Relaxed surfaces of BiInF6 (R-3)

Miller indices refer to the conventional cell with roughly a = 5.7 Å, c = 15.1 Å. A slab's termination, or an adsorbate's site, needn't be the most stable one. Unless it was free, the lattice is the bulk crystal's, which may come from another functional.

A (2-1-16) slab (6 Bi, 36 F and 6 In atoms), relaxed in r2SCAN+rVV10 with the first 16 atoms held:
48
Lattice="8.1579 0 0 -3.6837 8.7513 0 0 0 24.6291" pbc="T T F"
F 1.869 7.568 10.982
F 3.127 4.964 11.121
F 4.569 1.796 11.216
In 1.186 5.65 11.377
Bi 5.265 5.65 11.377
F 1.486 0.753 11.537
F -0.755 6.336 11.632
F 0.502 3.732 11.771
F 5.553 3.968 12.858
F 6.81 1.364 12.997
F 4.569 6.947 13.092
Bi 0.79 2.05 13.253
In 4.869 2.05 13.253
F 1.486 5.904 13.413
F 2.928 2.736 13.508
F 4.186 0.131 13.647
F 5.841 5.141 6.257
F 1.616 1.451 7.598
F -0.415 3.377 7.678
F 5.048 2.091 7.772
In 5.758 4.004 7.82
Bi 1.749 3.707 7.926
F 2.244 7.649 8.105
F 3.809 4.511 8.389
F -0.381 8.524 9.221
F 0.951 5.158 9.316
Bi 5.459 0.4 9.415
In 1.43 0.541 9.484
F 7.636 1.14 9.537
F 2.008 2.674 9.712
F 6.199 4.318 9.797
F -2.91 7.336 9.757
F -0.144 3.382 14.832
F 0.807 0.363 14.872
F 4.048 5.026 14.917
F -1.58 6.56 15.092
In 4.625 7.159 15.145
Bi 0.597 7.3 15.214
F 5.105 2.542 15.313
F 2.752 7.927 15.408
F 2.246 3.189 16.24
F 3.811 0.05 16.524
Bi 4.306 3.993 16.703
In 0.297 3.695 16.809
F 1.007 5.609 16.857
F -1.688 4.323 16.951
F 4.439 6.248 17.031
F 0.215 2.559 18.372

A (0001) slab (6 Bi, 36 F and 6 In atoms), relaxed in r2SCAN+rVV10 with the first 18 atoms held:
48
Lattice="5.4819 0 0 0 9.495 0 0 0 29.8985" pbc="T T F"
Bi 0 3.165 12.376
Bi 2.741 7.912 12.376
F 4.75 1.503 13.721
F 1.805 3.362 13.721
F 4.409 4.63 13.721
F 2.009 6.25 13.721
F 4.546 8.11 13.721
F 1.668 9.378 13.721
In 0 0 14.949
In 2.741 4.747 14.949
F 3.814 0.117 16.178
F 0.936 1.385 16.178
F 3.473 3.245 16.178
F 1.073 4.865 16.178
F 3.676 6.133 16.178
F 0.732 7.992 16.178
Bi 2.741 1.582 17.522
Bi 0 6.33 17.522
F 2.196 1.353 8.068
Bi 0.653 9.079 8.131
F 4.598 5.115 8.47
F 1.302 7.03 8.549
F 4.887 1.202 8.876
F 4.528 8.121 9.157
In 3.065 1.486 9.936
In 5.34 6.181 9.925
F 1.769 9.191 9.883
F 3.902 3.177 10.698
F 1.383 1.985 11.044
F 0.847 4.723 11.036
F 3.674 6.241 11.191
F 3.838 0.323 11.426
F 0.726 7.381 11.392
F 4.756 2.114 18.507
F 1.644 9.172 18.472
F 1.808 3.254 18.708
F 4.635 4.772 18.863
F 4.099 7.51 18.855
F 1.58 6.318 19.2
F 3.713 0.304 20.016
In 0.142 3.314 19.973
In 2.417 8.009 19.963
F 0.954 1.374 20.741
F 0.595 8.293 21.022
F 4.18 2.465 21.35
F 0.884 4.38 21.429
Bi 4.829 0.416 21.767
F 3.286 8.142 21.83
